Relaxed point defects in CaSiN2 (P212121)

Each is one defect in a periodic cell, named by the atoms that it adds and removes. Nearby atoms may have rearranged, and its site needn't be the most stable one. Unless it was free, the lattice is the bulk crystal's, which may come from another functional.

B in place of one Si atom (BCa16N32Si15, charge +1), loosely relaxed in r2SCAN:
64
Lattice="5.2031 -5.3278 -7.1025 5.2031 5.3278 -7.1025 5.2031 -5.3278 7.1025" pbc="T T T"
Ca 10.048 -2.027 -11.396
N 8.642 1.581 -10.255
Ca 7.596 -0.538 -9.818
N 10.119 -0.691 -9.386
N 10.716 -3.379 -8.349
Si 10.615 -1.655 -8.005
Ca 8.028 -3.279 -7.933
Ca 13.184 -3.269 -7.913
Ca 8.128 2.161 -7.88
N 6.962 -1.15 -7.584
N 9.583 -1.463 -6.645
Ca 10.628 -4.904 -6.456
Ca 5.268 -4.581 -6.374
Ca 5.455 0.648 -6.379
Si 7.996 -0.945 -6.221
N 13.219 -4.637 -5.908
N 8.12 -4.479 -5.877
N 8.063 0.755 -5.898
N 7.509 -1.867 -4.823
Si 12.774 -3.651 -4.529
Si 7.612 -3.563 -4.476
Si 7.681 1.629 -4.479
Ca 10.214 -2.043 -4.412
Ca 4.991 -1.979 -4.302
Ca 10.349 -7.321 -4.09
N 11.221 -4.287 -4.058
N 6.053 -4.223 -4.089
N 6.067 1.229 -4.026
N 8.638 -3.748 -3.093
N 3.482 1.431 -3.065
N 8.661 1.476 -3.089
Ca 7.6 -5.941 -2.806
Ca 2.37 -0.7 -2.826
Si 5.014 -4.321 -2.698
Ca 7.696 -0.715 -2.747
Si 10.21 -4.344 -2.646
Si 5.082 0.943 -2.603
N 10.125 -0.775 -2.313
N 10.036 -6.013 -2.178
N 5.053 -0.783 -2.171
N 5.538 -3.264 -1.383
N 10.708 -8.718 -1.339
N 10.776 -3.385 -1.308
B 5.74 -1.784 -1.289
Si 10.586 -7.04 -0.886
Si 10.577 -1.708 -0.931
Ca 7.986 -3.409 -0.768
N 6.994 -6.379 -0.514
N 1.717 -1.039 -0.476
N 6.847 -1.285 -0.434
N 9.547 -1.556 0.445
N 9.569 -6.95 0.507
Ca 5.357 -4.535 0.762
Si 8 -6.291 0.9
Si 7.952 -1.033 0.887
Si 2.658 -0.774 0.88
N 3.978 -1.863 1.057
N 8.159 -4.599 1.278
N 7.454 -7.276 2.226
N 2.706 -1.954 2.187
N 7.582 -1.945 2.347
Si 7.653 -3.678 2.657
N 6.079 -4.262 3.068
Si 5.037 -4.411 4.439

B in place of one Si atom (BCa16N32Si15, atomic moments summing to 0.7 μB), loosely relaxed in r2SCAN:
64
Lattice="5.2031 -5.3278 -7.1025 5.2031 5.3278 -7.1025 5.2031 -5.3278 7.1025" pbc="T T T"
Ca 10.146 -2.035 -11.402
N 8.634 1.592 -10.222
Ca 7.577 -0.582 -9.863
N 10.109 -0.688 -9.382
N 10.724 -3.362 -8.389
Si 10.604 -1.661 -8.018
Ca 8.006 -3.311 -7.863
Ca 13.24 -3.266 -7.874
Ca 8.111 2.101 -7.908
N 6.966 -1.142 -7.586
N 9.575 -1.506 -6.642
Ca 10.67 -4.762 -6.435
Ca 5.424 0.678 -6.381
Ca 5.394 -4.703 -6.335
Si 7.996 -0.944 -6.209
N 13.291 -4.603 -5.867
N 8.082 0.759 -5.863
N 8.115 -4.589 -5.831
N 7.521 -1.9 -4.826
Si 7.616 -3.604 -4.473
Si 12.796 -3.624 -4.504
Si 7.606 1.67 -4.462
Ca 10.174 -2.036 -4.357
Ca 10.211 -7.311 -4.339
Ca 4.987 -1.971 -4.301
N 11.229 -4.238 -4.064
N 6.038 -4.171 -4.037
N 6.019 1.065 -4.013
N 8.635 -3.774 -3.083
N 8.611 1.511 -3.069
N 3.426 1.476 -3.047
Ca 7.574 -5.959 -2.821
Ca 2.332 -0.682 -2.794
Si 10.209 -4.371 -2.663
Ca 7.599 -0.712 -2.694
Si 5.007 -4.3 -2.641
Si 5.017 0.942 -2.598
N 10.098 -6.077 -2.285
N 10.105 -0.757 -2.295
N 4.925 -0.753 -2.094
N 10.673 -8.744 -1.271
N 10.737 -3.411 -1.313
N 5.471 -3.287 -1.287
Si 10.593 -7.037 -0.911
B 5.425 -1.712 -0.874
Si 10.585 -1.724 -0.922
Ca 7.931 -3.334 -0.785
N 6.978 -6.391 -0.501
N 1.738 -1.098 -0.481
N 6.868 -1.205 -0.435
N 4.374 -1.552 0.357
N 9.572 -6.854 0.478
N 9.541 -1.58 0.457
Ca 5.409 -4.635 0.749
Si 7.995 -6.261 0.899
Si 2.799 -0.958 0.876
Si 7.957 -0.996 0.896
N 8.095 -4.568 1.283
N 7.478 -7.246 2.239
N 2.333 -1.948 2.251
N 7.544 -1.919 2.335
Si 7.607 -3.63 2.665
N 6.019 -4.194 3.074
Si 4.99 -4.378 4.456

B in place of one Si atom (BCa40N80Si39, charge -1), relaxed in r2SCAN:
160
Lattice="-10.4063 5.3278 7.1025 -10.4063 5.3278 -7.1025 -5.2031 -10.6556 7.1025" pbc="T T T"
N -8.104 3.421 -4.828
Ca -10.634 3.336 -4.302
N -12.188 1.542 -3.09
N -6.983 1.559 -3.073
Ca -13.233 -0.642 -2.778
Ca -13.225 4.72 -2.766
Si -10.611 0.964 -2.653
Si -15.809 6.287 -2.642
N -10.702 -0.739 -2.282
N -15.9 4.576 -2.286
N -10.7 4.629 -2.25
N -15.319 1.909 -1.286
N -10.124 1.938 -1.287
N -4.918 1.924 -1.268
N -15.322 7.242 -1.27
Si -15.417 -1.708 -0.9
Si -10.209 -1.698 -0.908
Si -15.413 3.611 -0.912
Si -10.212 3.643 -0.897
Ca -12.79 -3.308 -0.763
Ca -12.796 2.017 -0.782
Ca -7.592 2.031 -0.772
Ca -17.994 7.348 -0.76
N -13.839 -1.124 -0.473
N -8.634 -1.107 -0.485
N -13.835 4.179 -0.476
N -8.629 4.213 -0.475
N -19.04 9.544 -0.477
N -16.436 -1.54 0.495
N -11.233 -1.526 0.479
N -6.031 -1.496 0.466
N -16.435 3.779 0.48
N -11.234 3.787 0.494
Ca -15.407 -4.651 0.796
Ca -15.396 0.65 0.77
Ca -10.199 0.667 0.767
Ca -4.992 0.669 0.781
Ca -15.356 5.971 0.759
Si -18.016 -0.949 0.913
Si -12.813 -0.949 0.915
Si -7.611 -0.939 0.903
Si -2.409 -0.939 0.913
Si -18.009 4.37 0.917
Si -12.817 4.362 0.915
N -12.713 -4.568 1.277
N -17.919 0.756 1.268
N -12.72 0.756 1.266
N -7.526 0.764 1.273
N -2.313 0.762 1.281
N -17.912 6.075 1.279
N -12.729 6.067 1.273
N -18.52 -1.9 2.281
N -13.288 -1.902 2.294
N -8.096 -1.913 2.269
N -2.9 -1.912 2.278
N -18.494 3.408 2.295
N -13.316 3.396 2.289
N -8.098 3.419 2.287
Si -7.997 -3.622 2.628
Si -2.813 -3.629 2.62
Si -18.412 7.045 2.639
Si -18.405 -3.6 2.652
Si -13.205 -3.606 2.65
Ca -5.415 -2.045 2.75
Si -18.409 1.697 2.653
Si -13.217 1.684 2.658
Si -8.011 1.715 2.651
Ca -10.635 -2.01 2.785
Ca -21.05 3.314 2.774
Ca -15.838 3.268 2.804
Ca -10.627 3.324 2.784
Ca -15.813 -1.968 2.854
N -14.779 -4.188 3.085
N -9.576 -4.209 3.06
N -4.382 -4.23 3.051
N -19.995 1.128 3.068
N -14.791 1.07 3.084
N -9.591 1.132 3.076
N -4.377 1.138 3.076
N -19.991 6.46 3.063
N -14.782 6.485 3.071
N -17.379 -3.754 4.03
N -12.173 -3.779 4.031
N -6.98 -3.788 4.023
N -22.591 1.532 4.044
N -17.378 1.506 4.036
N -12.195 1.527 4.045
N -6.986 1.536 4.036
Ca -13.229 -5.961 4.32
Ca -8.014 -5.981 4.311
Ca -8.021 -0.656 4.325
Ca -18.432 4.699 4.317
Ca -13.236 4.696 4.309
Si -5.403 -4.38 4.445
Ca -18.397 -0.663 4.355
Ca -13.283 -0.675 4.406
Si -10.599 -4.368 4.456
Si -15.791 -4.301 4.502
Si -15.802 0.903 4.507
Si -21.008 0.956 4.462
Si -10.616 0.953 4.465
Si -15.81 6.302 4.452
N -10.698 -6.072 4.822
N -5.501 -6.08 4.828
N -21.106 -0.745 4.833
N -10.689 -0.749 4.827
N -15.902 4.597 4.81
N -10.708 4.587 4.828
N -15.88 -0.77 4.965
N -4.916 -8.739 5.838
N -10.083 -3.411 5.815
N -15.323 -3.308 5.847
N -20.516 1.927 5.829
N -10.121 1.926 5.834
N -15.303 1.952 5.816
Si -10.209 -7.027 6.197
Si -20.606 -1.713 6.199
B -15.402 -1.699 6.233
Si -10.217 -1.717 6.196
Si -15.408 3.645 6.189
Si -10.212 3.632 6.202
Ca -7.595 -8.64 6.332
Ca -12.895 -3.3 6.318
Ca -7.592 -3.316 6.326
Ca -17.863 -3.221 6.335
Ca -17.975 2.027 6.334
Ca -12.798 2.042 6.333
N -8.628 -6.448 6.621
N -19.042 -1.104 6.628
N -8.639 -1.127 6.64
N -13.833 4.239 6.62
N -13.932 -1.174 6.652
N -16.397 -1.596 7.531
N -11.235 -6.858 7.586
N -11.259 -1.551 7.567
N -21.643 -1.538 7.581
N -11.235 3.804 7.592
Ca -15.365 0.537 7.756
Ca -10.215 -4.653 7.862
Ca -15.418 -4.619 7.857
Ca -20.565 0.636 7.862
Ca -10.216 0.639 7.867
Si -12.815 -6.27 8.018
Si -17.953 -0.958 7.978
Si -12.855 -0.978 7.986
Si -23.217 -0.942 8.01
N -12.714 -4.57 8.383
N -12.72 0.74 8.352
N -17.897 0.754 8.359
N -18.472 -1.904 9.363
N -13.282 -1.911 9.407
Si -18.401 -3.603 9.738
Si -13.206 -3.615 9.756
Ca -10.615 -7.323 9.891
Ca -21.02 -1.998 9.873
Ca -15.804 -1.997 9.85
N -14.784 -4.202 10.178
N -17.388 -3.781 11.135
Ca -13.224 -5.975 11.433
Si -15.811 -4.362 11.562
